Relaxed structures from a DFT study of Li-Al divacancy in LiAl (Fd-3m)

They can include metastable forms and reference structures, such as a clean host or a free molecule. Learned potentials proposed many of the starting structures, and made any amorphous part.

A periodic cell (53 Al and 53 Li atoms), relaxed in r2SCAN:
106
Lattice="0 9.5155 9.5155 9.5155 0 9.5155 9.5155 9.5155 0" pbc="T T T"
Li 1.545 1.585 1.542
Al 4.7 4.755 1.641
Al 7.956 7.958 1.598
Al 3.172 0.017 3.17
Al 3.168 2.782 3.172
Li 6.337 6.341 3.155
Li 9.707 9.675 3.247
Al 9.591 12.642 3.222
Li 4.666 4.682 4.664
Al 7.892 4.722 4.727
Al 1.642 4.757 4.699
Al 11.119 7.907 4.738
Li 7.965 7.959 4.746
Al 7.915 11.114 4.742
Li 4.799 1.586 4.794
Al 4.76 7.948 4.757
Li 12.61 9.677 6.149
Li 9.635 12.606 6.221
Al 6.345 0.002 6.342
Li 6.303 3.135 6.299
Li 3.159 6.342 6.335
Al 6.333 6.336 6.329
Li 9.509 6.328 6.347
Li 6.35 9.522 6.348
Al 9.554 9.555 6.303
Al 12.634 12.641 6.265
Al 7.93 1.578 7.926
Al 4.731 4.722 7.888
Li 7.93 4.742 7.926
Al 7.93 7.949 7.926
Li 11.111 7.958 7.892
Al 14.259 7.959 7.9
Al 4.745 11.114 7.912
Li 7.929 11.113 7.926
Al 11.115 11.114 7.941
Li 14.233 11.113 7.897
Al 7.929 14.244 7.927
Li 11.103 14.244 7.886
Al 11.129 4.722 7.965
Al 1.6 7.958 7.954
Li 4.75 7.958 7.962
Al 9.513 0.002 9.51
Al 6.345 3.169 9.511
Al 3.178 6.325 9.502
Li 6.352 6.326 9.506
Al 9.527 6.336 9.524
Li 12.702 6.34 9.52
Al 15.852 6.356 9.52
Li 9.508 9.522 9.505
Al 12.681 9.527 9.514
Li 15.879 9.51 9.493
Al 9.523 12.682 9.52
Li 12.681 12.7 9.529
Li 9.498 15.869 9.495
Li 9.556 3.135 9.553
Al 6.306 9.555 9.551
Al 3.225 12.641 9.588
Li 6.224 12.605 9.634
Li 3.25 9.676 9.703
Al 7.968 4.722 11.126
Al 4.741 7.908 11.115
Al 11.1 7.949 11.096
Li 14.282 7.949 11.091
Li 7.895 7.959 11.107
Al 7.945 11.114 11.112
Li 11.093 11.097 11.09
Al 14.277 11.099 11.096
Li 17.475 11.113 11.139
Li 7.89 14.244 11.1
Al 11.094 14.278 11.091
Li 14.282 14.284 11.09
Li 11.107 17.456 11.103
Li 11.192 4.682 11.19
Li 6.154 9.675 12.607
Al 6.269 12.642 12.632
Al 6.354 6.326 12.678
Li 9.522 6.342 12.697
Al 12.687 6.414 12.684
Al 9.517 9.526 12.678
Li 12.687 9.524 12.684
Al 15.858 9.527 12.691
Li 9.533 12.701 12.678
Al 12.687 12.69 12.684
Li 15.843 12.7 12.692
Al 9.505 15.841 12.691
Li 12.688 15.843 12.683
Li 7.9 11.112 14.23
Li 11.094 7.948 14.279
Al 7.903 7.958 14.256
Al 11.099 11.098 14.274
Li 14.281 11.097 14.278
Li 17.486 14.245 14.269
Li 11.094 14.285 14.279
Al 14.281 14.278 14.278
Li 14.268 17.455 14.265
Al 9.522 6.356 15.85
Li 12.695 12.7 15.84
Al 15.852 12.682 15.848
Li 9.496 9.509 15.875
Al 12.695 9.526 15.855
Al 9.515 12.684 15.857
Al 12.682 15.84 15.867
Li 15.877 15.868 15.874
Li 17.445 17.456 17.442
Li 11.143 11.112 17.472
Li 14.273 14.243 17.483

A periodic cell (53 Al and 53 Li atoms), relaxed in r2SCAN:
106
Lattice="0 9.5155 9.5155 9.5155 0 9.5155 9.5155 9.5155 0" pbc="T T T"
Al 6.348 6.346 0.008
Li 1.545 1.581 1.543
Al 4.73 4.76 1.593
Al 7.969 7.956 1.604
Li 3.116 2.916 3.114
Al 3.185 0.016 3.183
Li 6.354 6.34 3.159
Al 6.332 9.502 3.171
Al 9.544 12.656 3.203
Li 9.753 9.715 3.279
Li 4.726 4.696 4.725
Al 7.91 4.722 4.738
Al 1.596 4.76 4.728
Al 11.118 7.881 4.735
Li 7.976 7.951 4.732
Al 7.905 11.095 4.738
Al 4.781 1.562 4.778
Al 4.759 7.916 4.756
Li 12.554 9.616 6.194
Li 9.623 12.563 6.215
Al 0.01 6.346 6.345
Al 6.345 6.329 6.341
Li 9.51 6.318 6.347
Al 3.174 9.502 6.329
Li 6.345 9.5 6.342
Al 9.55 9.536 6.301
Al 12.645 12.63 6.293
Al 6.34 12.665 6.337
Li 6.357 3.15 6.353
Li 3.163 6.34 6.351
Al 7.949 1.566 7.946
Al 4.74 4.722 7.907
Li 7.948 4.729 7.945
Al 7.929 7.942 7.926
Li 11.1 7.934 7.894
Al 14.257 7.94 7.906
Al 4.741 11.095 7.902
Li 7.93 11.09 7.928
Li 14.242 11.084 7.893
Al 7.932 14.229 7.929
Li 11.096 14.23 7.899
Al 11.119 4.721 7.95
Al 1.607 7.955 7.966
Li 4.735 7.951 7.974
Al 11.1 11.087 7.956
Li 6.35 6.318 9.508
Al 9.517 6.335 9.514
Li 12.692 6.329 9.492
Al 6.304 9.536 9.547
Li 9.515 9.489 9.513
Al 12.682 9.505 9.52
Li 15.87 9.494 9.506
Al 3.206 12.656 9.541
Al 9.524 12.669 9.521
Li 12.689 12.677 9.516
Al 15.859 12.667 9.513
Al 12.684 15.826 9.511
Li 9.509 15.857 9.507
Al 9.515 19.021 9.512
Li 9.576 3.108 9.572
Li 6.217 12.562 9.622
Li 3.28 9.714 9.748
Al 7.953 4.721 11.116
Li 11.127 4.721 11.124
Al 4.737 7.881 11.115
Li 7.897 7.934 11.098
Al 11.104 7.917 11.101
Li 14.271 7.913 11.095
Al 7.959 11.087 11.098
Li 11.097 11.088 11.094
Al 14.273 11.086 11.1
Li 17.473 11.077 11.136
Li 7.901 14.23 11.094
Al 11.101 14.256 11.098
Li 14.28 14.268 11.091
Li 11.122 17.471 11.119
Li 6.198 9.615 12.552
Al 6.296 12.631 12.642
Li 9.496 6.329 12.689
Al 12.69 6.353 12.687
Al 9.523 9.505 12.68
Li 12.688 9.501 12.685
Li 9.52 12.678 12.687
Al 12.686 12.673 12.683
Li 15.865 12.693 12.688
Al 9.514 15.826 12.682
Li 12.7 15.839 12.696
Al 15.862 15.834 12.681
Li 7.896 11.085 14.239
Al 7.909 7.939 14.254
Li 11.098 7.913 14.268
Al 11.103 11.086 14.271
Li 14.279 11.091 14.277
Li 17.469 14.241 14.282
Li 11.095 14.268 14.277
Al 14.28 14.258 14.277
Li 14.271 17.461 14.268
Al 6.355 9.516 15.867
Li 9.508 9.494 15.867
Al 9.516 12.667 15.856
Li 12.69 12.694 15.863
Al 12.683 15.833 15.86
Li 15.868 15.848 15.865
Li 17.453 17.44 17.449
Li 11.139 11.077 17.469
Li 14.286 14.241 17.467

A periodic cell (53 Al and 53 Li atoms), relaxed in r2SCAN:
106
Lattice="0 9.5155 9.5155 9.5155 0 9.5155 9.5155 9.5155 0" pbc="T T T"
Al 6.344 6.344 0.004
Al 4.713 4.713 1.595
Al 7.975 7.976 1.595
Li 1.587 1.586 1.7
Li 6.344 6.344 3.148
Li 4.644 4.645 4.623
Li 8.044 8.044 4.622
Li 11.101 11.102 4.557
Al 4.704 1.622 4.687
Al 1.621 4.705 4.687
Al 7.933 4.755 4.743
Al 4.754 7.934 4.743
Al 11.066 7.984 4.687
Al 7.983 11.067 4.686
Al 6.325 0.024 6.307
Li 6.315 3.166 6.302
Al 0.024 6.325 6.307
Li 3.166 6.316 6.302
Al 6.344 6.344 6.305
Li 9.521 6.372 6.302
Al 12.663 6.363 6.307
Li 6.372 9.522 6.302
Al 9.53 9.53 6.346
Li 12.682 9.521 6.281
Al 6.362 12.664 6.307
Li 9.52 12.683 6.28
Al 12.673 12.673 6.346
Al 7.938 1.586 7.905
Li 7.942 4.745 7.926
Al 11.101 4.749 7.906
Al 4.756 4.756 7.928
Al 1.585 7.939 7.906
Li 4.745 7.943 7.926
Al 7.931 7.932 7.928
Li 11.102 7.924 7.923
Al 14.27 7.933 7.911
Al 4.749 11.102 7.906
Li 7.923 11.104 7.923
Al 11.101 11.102 7.923
Li 14.279 11.101 7.923
Al 7.932 14.271 7.911
Li 11.099 14.28 7.922
Li 6.344 6.344 9.508
Al 9.537 6.321 9.524
Li 12.687 6.304 9.506
Al 6.32 9.538 9.524
Li 9.518 9.519 9.496
Al 12.681 9.521 9.502
Li 15.899 9.515 9.506
Li 6.304 12.688 9.506
Al 9.52 12.683 9.502
Li 12.684 12.685 9.496
Al 15.882 12.665 9.524
Li 9.515 15.9 9.505
Al 12.665 15.883 9.523
Li 9.581 3.106 9.594
Li 3.106 9.581 9.593
Al 7.927 4.761 11.091
Al 4.76 7.928 11.091
Li 7.929 7.929 11.079
Al 11.103 7.934 11.085
Li 14.272 7.93 11.064
Al 7.934 11.103 11.085
Li 11.101 11.102 11.086
Al 14.269 11.1 11.085
Li 7.93 14.273 11.065
Al 11.1 14.27 11.085
Li 14.274 14.274 11.079
Li 11.251 4.599 11.23
Li 17.604 10.952 11.23
Li 4.599 11.251 11.229
Li 10.952 17.604 11.23
Al 6.343 6.345 12.651
Li 9.53 6.301 12.674
Al 12.689 6.38 12.67
Li 6.301 9.53 12.674
Al 9.518 9.518 12.665
Li 12.693 9.509 12.668
Al 15.823 9.514 12.67
Al 6.379 12.689 12.67
Li 9.509 12.694 12.668
Al 12.685 12.685 12.665
Li 15.902 12.673 12.674
Al 18.953 12.766 12.697
Al 9.514 15.823 12.67
Li 12.673 15.902 12.674
Al 12.765 18.953 12.698
Al 7.926 7.926 14.251
Li 11.096 7.934 14.259
Li 7.933 11.096 14.259
Al 11.101 11.102 14.255
Li 14.269 11.107 14.259
Li 11.107 14.269 14.259
Al 14.277 14.277 14.251
Li 17.41 14.308 14.276
Li 14.307 17.412 14.276
Al 12.688 9.515 15.834
Al 9.515 12.688 15.834
Li 9.501 9.502 15.855
Li 12.702 12.702 15.855
Li 15.859 15.86 15.856
Li 11.102 11.102 17.418
Li 14.287 14.288 17.402
Li 17.431 17.432 17.402
Al 9.509 9.51 18.948
Al 12.694 12.694 18.948
